Relaxed structures: P-3m1 La2O3(0001) on Fm-3m PbSe(111)

8 cells of La2O3(0001) on 6 of PbSe(111), with [11-20] along [11-2]; the film is strained by −4.1% and −4.1% in the plane and +5.2% along its normal. The learned potential PET-MAD placed the film on the substrate, for up to three pairs of terminations. DFT then relaxed up to 6 Å on each side of the interface, with the rest of the substrate held and the rest of the film rigid, and the same atoms of each slab alone.

The strained slab of P-3m1 La2O3(0001) alone (48 La and 72 O atoms), relaxed in r2SCAN+rVV10:
120
Lattice="-6.5178 -3.763 0 6.5178 -11.2891 0 0 0 30.72" pbc="T T F"
O 0.83 -11.811 6.654
O -2.428 -9.929 6.654
O 4.089 -9.929 6.654
O 0.831 -8.047 6.656
O -2.428 -6.166 6.654
O -5.688 -4.284 6.654
O 0.831 -4.284 6.655
O -2.429 -2.404 6.657
La 1.916 -13.693 7.375
La -1.343 -11.812 7.374
La 5.175 -11.811 7.375
La 1.916 -9.93 7.375
La -1.343 -8.048 7.375
La -4.601 -6.165 7.374
La 1.918 -6.166 7.375
La -1.341 -4.285 7.375
O -0.255 -13.692 8.957
O 3.004 -11.811 8.957
O -0.255 -9.93 8.958
O -3.512 -8.049 8.958
O 3.005 -8.048 8.958
O -0.255 -6.165 8.958
O -3.515 -4.287 8.958
O -0.254 -2.403 8.958
La 0.831 -11.811 10.531
La -2.428 -9.93 10.531
La 4.09 -9.93 10.531
La 0.831 -8.048 10.531
La -2.428 -6.167 10.531
La -5.687 -4.286 10.531
La 0.83 -4.285 10.531
La -2.428 -2.404 10.531
O 1.917 -13.693 11.265
O -1.341 -11.812 11.266
O 5.176 -11.812 11.265
O 1.917 -9.93 11.265
O -1.341 -8.049 11.266
O -4.601 -6.167 11.266
O 1.917 -6.167 11.265
O -1.342 -4.285 11.265
O 0.831 -11.812 13.056
O -2.428 -9.93 13.056
O 4.09 -9.93 13.056
O 0.831 -8.049 13.056
O -2.428 -6.167 13.056
O -5.687 -4.285 13.056
O 0.831 -4.285 13.056
O -2.428 -2.404 13.056
La 1.917 -13.694 13.786
La -1.342 -11.812 13.786
La 5.176 -11.812 13.786
La 1.917 -9.931 13.786
La -1.342 -8.049 13.786
La -4.601 -6.168 13.786
La 1.917 -6.168 13.786
La -1.342 -4.286 13.786
O -0.253 -13.693 15.359
O 3.006 -11.811 15.359
O -0.253 -9.93 15.359
O -3.512 -8.048 15.359
O 3.006 -8.048 15.359
O -0.253 -6.167 15.359
O -3.512 -4.285 15.359
O -0.253 -2.404 15.359
La 0.833 -11.812 16.934
La -2.426 -9.93 16.934
La 4.092 -9.93 16.934
La 0.833 -8.049 16.934
La -2.426 -6.167 16.934
La -5.685 -4.285 16.934
La 0.833 -4.285 16.934
La -2.426 -2.404 16.934
O 1.919 -13.693 17.664
O -1.34 -11.812 17.664
O 5.178 -11.812 17.664
O 1.919 -9.93 17.664
O -1.34 -8.049 17.664
O -4.599 -6.167 17.664
O 1.919 -6.167 17.664
O -1.34 -4.286 17.664
O 0.832 -11.81 19.431
O -2.427 -9.929 19.431
O 4.091 -9.929 19.431
O 0.832 -8.047 19.431
O -2.427 -6.166 19.431
O -5.686 -4.284 19.431
O 0.832 -4.284 19.431
O -2.427 -2.402 19.431
La 1.915 -13.694 20.175
La -1.344 -11.812 20.175
La 5.174 -11.812 20.175
La 1.915 -9.931 20.175
La -1.344 -8.05 20.175
La -4.603 -6.168 20.175
La 1.915 -6.168 20.175
La -1.344 -4.286 20.175
O -0.25 -13.685 21.745
O 3.009 -11.803 21.745
O -0.25 -9.922 21.745
O -3.509 -8.04 21.745
O 3.009 -8.04 21.745
O -0.25 -6.159 21.745
O -3.509 -4.277 21.745
O -0.25 -2.396 21.745
La 0.832 -11.811 23.34
La -2.427 -9.929 23.34
La 4.091 -9.929 23.34
La 0.832 -8.048 23.34
La -2.427 -6.166 23.34
La -5.686 -4.285 23.34
La 0.832 -4.285 23.34
La -2.427 -2.403 23.34
O 1.919 -13.692 24.076
O -1.34 -11.81 24.076
O 5.178 -11.81 24.076
O 1.919 -9.929 24.076
O -1.34 -8.047 24.076
O -4.599 -6.166 24.076
O 1.919 -6.166 24.076
O -1.34 -4.284 24.076
